Relaxed structures from a DFT study of gaseous Ir(Me-amd)(C2H4)2; name: (N,N'-dimethylacetamidinato)bis(ethylene)iridium

They can include metastable forms and fragments. An ion may have rearranged or come apart. Learned potentials proposed many of the starting structures.

The neutral form of Ir(Me-amd)(C2H4)2 (8 C, 17 H, 1 Ir and 2 N atoms, singlet), relaxed in ωB97X-D3(BJ):
28
pbc="F F F"
Ir 0.625 -0.51 0.367
C -0.87 -0.647 -2.558
N -0.828 -0.444 -1.128
C -1.458 0.548 -0.503
C -2.423 1.506 -1.138
N -1.079 0.613 0.774
C -1.475 1.682 1.659
H -1.886 -0.895 -2.91
H -0.222 -1.499 -2.81
H -0.508 0.227 -3.131
H -1.941 2.489 -1.258
H -3.301 1.647 -0.491
H -2.757 1.157 -2.123
H -2.572 1.731 1.78
H -1.124 2.675 1.323
H -1.045 1.496 2.654
C 1.61 -2.244 -0.28
C 2.319 -1.098 -0.722
H 2.018 -2.871 0.519
H 0.956 -2.785 -0.976
H 2.236 -0.767 -1.765
H 3.277 -0.843 -0.254
C 1.895 0.394 1.764
C 1.428 -0.841 2.28
H 2.938 0.495 1.441
H 1.448 1.334 2.112
H 0.623 -0.86 3.025
H 2.116 -1.692 2.35

The cation of Ir(Me-amd)(C2H4)2 (8 C, 17 H, 1 Ir and 2 N atoms, charge +1, doublet), relaxed in ωB97X-D3(BJ):
28
pbc="F F F"
Ir 0.695 -0.429 0.162
C -1.516 0.867 2.171
N -0.981 0.458 0.888
C -1.399 0.873 -0.309
C -2.641 1.637 -0.623
N -0.492 0.47 -1.208
C -0.689 0.482 -2.642
H -1.184 1.883 2.442
H -1.169 0.169 2.943
H -2.616 0.843 2.17
H -3.275 1.053 -1.308
H -2.378 2.578 -1.131
H -3.215 1.872 0.281
H -1.136 1.432 -2.972
H -1.344 -0.345 -2.968
H 0.282 0.375 -3.143
C 1.561 -1.883 -1.188
C 2.511 -0.897 -0.912
H 1.626 -2.869 -0.718
H 0.968 -1.841 -2.107
H 2.664 -0.07 -1.618
H 3.353 -1.103 -0.245
C 1.871 -0.233 1.971
C 1.483 -1.567 1.821
H 2.895 0.081 1.745
H 1.309 0.439 2.627
H 0.611 -1.949 2.366
H 2.205 -2.327 1.505

The anion of Ir(Me-amd)(C2H4)2 (8 C, 17 H, 1 Ir and 2 N atoms, charge -1, doublet), relaxed in ωB97X-D3(BJ):
28
pbc="F F F"
Ir -0.623 -0.71 0.987
C -0.698 2.308 -1.132
N -0.25 1.058 -0.588
C 0.838 0.441 -0.994
C 1.778 0.954 -2.069
N 1.064 -0.704 -0.369
C 2.214 -1.518 -0.631
H -1.629 2.602 -0.62
H 0.021 3.145 -0.987
H -0.933 2.268 -2.219
H 1.455 1.923 -2.472
H 1.837 0.233 -2.902
H 2.797 1.067 -1.664
H 2.309 -1.823 -1.696
H 2.137 -2.442 -0.037
H 3.173 -1.031 -0.348
C -1.832 -1.762 -0.383
C -2.594 -1.33 0.779
H -1.613 -2.834 -0.501
H -1.984 -1.246 -1.342
H -2.926 -2.094 1.501
H -3.333 -0.521 0.668
C 0.465 0.308 2.479
C -0.938 0.168 2.842
H 1.213 -0.286 3.028
H 0.839 1.296 2.175
H -1.199 -0.528 3.655
H -1.586 1.057 2.837
